Relaxed structures: Pm-3m VTc(110) on Pca21 HfO2(110)

3 cells of VTc(110) on 1 of HfO2(110), with [1-11] along [001]; the film is strained by −1.6% and −3.2% in the plane and +2.1% along its normal. The learned potential PET-MAD placed the film on the substrate, for up to three pairs of terminations. DFT then relaxed up to 6 Å on each side of the interface, with the rest of the substrate held and the rest of the film rigid, and the same atoms of each slab alone.

The interface (20 Hf, 40 O, 18 Tc and 18 V atoms), relaxed in r2SCAN+rVV10:
96
Lattice="5.0371 0 0 0 7.2403 0 0 0 43.2" pbc="T T F"
O 3.401 0.472 6.883
O 1.214 3.314 6.851
O 3.82 3.242 7.026
Hf 4.978 1.577 7.328
Hf 0.032 4.904 7.294
O 0.848 6.813 7.374
O 3.265 5.319 8.185
Hf 2.527 3.36 8.604
Hf 2.541 7.155 8.626
O 1.272 1.675 8.952
O 3.815 1.631 9.062
O 0.751 4.509 9.054
O 1.259 6.786 10.427
O 3.223 3.944 10.475
O 3.778 6.698 10.568
Hf 0.021 1.244 10.74
Hf 5.015 5.037 10.887
O 0.703 3.073 11.336
O 3.213 1.577 11.78
Hf 2.522 6.875 12.287
Hf 2.522 3.377 12.414
O 0.694 0.687 12.635
O 1.261 5.201 12.56
O 3.779 5.086 12.67
O 3.213 0.195 14.111
O 1.261 3.036 14.075
O 3.779 2.921 14.186
Hf 0.003 4.745 14.331
Hf 0.003 1.247 14.459
O 0.694 6.545 14.965
O 3.213 5.05 15.398
Hf 2.522 3.107 15.904
Hf 2.522 6.85 16.031
O 1.261 1.434 16.177
O 3.779 1.319 16.287
O 0.694 4.16 16.252
O 3.213 3.668 17.728
O 1.261 6.509 17.693
O 3.779 6.394 17.803
Hf 0.003 0.978 17.949
Hf 0.003 4.721 18.076
O 0.687 2.775 18.584
O 3.2 1.279 18.998
Hf 2.518 6.583 19.517
Hf 2.521 3.082 19.645
O 1.256 4.913 19.799
O 0.697 0.391 19.897
O 3.779 4.797 19.903
O 1.264 2.756 21.306
O 3.231 7.144 21.349
O 3.789 2.606 21.374
Hf 5.008 4.438 21.573
Hf 0.005 0.966 21.732
O 0.656 6.214 22.272
O 3.164 4.744 22.588
Hf 2.516 2.81 23.113
Hf 2.478 6.581 23.2
O 1.302 1.13 23.351
O 3.773 1.077 23.545
O 0.583 3.707 23.501
V 0.464 3.718 25.322
V 3.833 1.178 25.474
Tc 1.316 1.179 25.601
Tc 3.023 3.673 25.775
Tc 4.67 6.018 25.806
V 2.143 6.034 25.945
V 0.434 0.033 27.831
V 2.137 2.433 27.756
Tc 4.689 2.415 27.787
Tc 2.973 0.036 27.855
Tc 1.315 4.823 27.901
V 3.88 4.812 27.864
Tc 1.311 1.223 29.992
V 3.824 1.231 29.97
V 0.486 3.619 29.988
Tc 3.008 3.622 30
V 2.156 6.047 29.991
Tc 4.665 6.053 29.998
V 0.478 0.013 32.148
V 2.158 2.426 32.148
V 3.837 4.84 32.148
Tc 2.998 0.012 32.157
Tc 4.677 2.426 32.157
Tc 1.319 4.839 32.157
Tc 1.319 1.22 34.288
V 3.838 1.222 34.294
V 0.48 3.636 34.294
Tc 2.998 3.633 34.288
V 2.159 6.049 34.294
Tc 4.677 6.047 34.288
V 0.477 0.012 36.397
Tc 2.997 0.01 36.359
V 2.156 2.425 36.397
Tc 4.676 2.423 36.359
Tc 1.318 4.837 36.359
V 3.836 4.838 36.397

The strained slab of Pm-3m VTc(110) alone (18 Tc and 18 V atoms), relaxed in r2SCAN+rVV10:
36
Lattice="5.0371 0 0 0 7.2403 0 0 0 24" pbc="T T F"
Tc 1.344 1.263 6.653
V 3.863 1.264 6.653
V 0.505 3.677 6.653
Tc 3.023 3.677 6.653
V 2.184 6.091 6.653
Tc 4.702 6.09 6.653
V 0.505 0.057 8.747
V 2.184 2.471 8.747
V 3.863 4.884 8.747
Tc 3.023 0.057 8.752
Tc 4.702 2.47 8.752
Tc 1.344 4.884 8.752
Tc 1.344 1.264 10.904
V 3.863 1.264 10.914
V 0.505 3.678 10.914
Tc 3.023 3.677 10.904
V 2.184 6.091 10.914
Tc 4.702 6.091 10.904
V 0.504 0.057 13.065
Tc 3.023 0.057 13.074
V 2.183 2.47 13.065
Tc 4.702 2.47 13.074
Tc 1.344 4.883 13.074
V 3.862 4.884 13.065
Tc 1.344 1.264 15.206
V 3.864 1.266 15.211
V 0.506 3.68 15.211
Tc 3.023 3.677 15.206
V 2.185 6.093 15.211
Tc 4.702 6.091 15.206
V 0.503 0.056 17.314
Tc 3.023 0.054 17.276
V 2.182 2.469 17.314
Tc 4.702 2.467 17.276
Tc 1.344 4.881 17.276
V 3.861 4.883 17.314

The interface (20 Hf, 40 O, 18 Tc and 18 V atoms), relaxed in r2SCAN+rVV10:
96
Lattice="5.0371 0 0 0 7.2403 0 0 0 43.2" pbc="T T F"
O 2.795 5.448 6.582
Hf 2.341 3.586 7.348
O 1.345 1.646 7.469
O 3.802 1.599 7.466
Hf 2.594 7.216 7.516
O 0.573 4.338 7.628
O 1.236 6.777 8.969
Hf 0.006 1.331 9.092
O 3.14 4.017 9.053
O 3.785 6.713 9.123
Hf 0.004 5.002 9.409
O 0.665 3.06 9.93
O 3.188 1.602 10.285
Hf 2.492 6.926 10.867
Hf 2.506 3.368 10.998
O 1.266 5.207 11.121
O 0.689 0.696 11.175
O 3.778 5.075 11.223
O 1.261 3.036 12.636
O 3.213 0.195 12.672
O 3.779 2.921 12.746
Hf 0.003 4.745 12.892
Hf 0.003 1.247 13.02
O 0.694 6.545 13.526
O 3.213 5.05 13.958
Hf 2.522 3.107 14.464
Hf 2.522 6.85 14.592
O 1.261 1.434 14.738
O 3.779 1.319 14.848
O 0.694 4.16 14.813
O 3.213 3.668 16.289
O 1.261 6.509 16.253
O 3.779 6.394 16.364
Hf 0.003 0.978 16.509
Hf 0.003 4.721 16.637
O 0.694 2.778 17.143
O 3.213 1.283 17.576
Hf 2.522 6.581 18.082
Hf 2.522 3.083 18.209
O 0.694 0.393 18.43
O 1.261 4.907 18.355
O 3.779 4.792 18.465
O 1.266 2.738 19.85
O 3.203 7.122 19.916
O 3.774 2.651 19.991
Hf 0.012 4.434 20.108
Hf 5.017 0.956 20.235
O 0.687 6.239 20.769
O 3.313 4.786 21.338
Hf 2.514 2.832 21.766
Hf 2.467 6.576 21.889
O 1.247 1.152 21.956
O 0.699 3.791 22.013
O 3.736 1.05 22.08
O 1.131 6.185 23.485
Hf 5.021 0.62 23.637
O 3.071 3.383 23.604
Hf 4.745 4.548 23.607
O 3.632 6.266 23.67
O 0.575 2.394 24.618
V 3.603 6.257 25.836
Tc 1.1 6.227 25.879
V 1.949 1.475 25.993
Tc 2.902 3.85 25.959
Tc 4.364 1.429 26.111
V 0.33 3.786 26.121
V 0.256 0.224 28.103
Tc 2.757 0.214 28.1
V 1.952 5.079 28.093
Tc 4.465 5.081 28.109
Tc 1.123 2.64 28.151
V 3.615 2.667 28.158
V 1.937 1.44 30.284
Tc 4.458 1.439 30.277
V 0.257 3.87 30.287
Tc 2.78 3.865 30.279
Tc 1.095 6.267 30.277
V 3.611 6.271 30.261
V 0.254 0.243 32.433
Tc 2.773 0.244 32.442
Tc 1.094 2.657 32.442
V 3.612 2.657 32.433
V 1.933 5.07 32.433
Tc 4.452 5.071 32.442
V 1.934 1.448 34.579
Tc 4.452 1.45 34.574
V 0.255 3.861 34.579
Tc 2.773 3.863 34.574
Tc 1.094 6.277 34.574
V 3.613 6.274 34.579
Tc 2.772 0.247 36.644
Tc 1.093 2.66 36.644
Tc 4.451 5.073 36.644
V 0.253 0.245 36.681
V 3.61 2.658 36.681
V 1.931 5.072 36.681
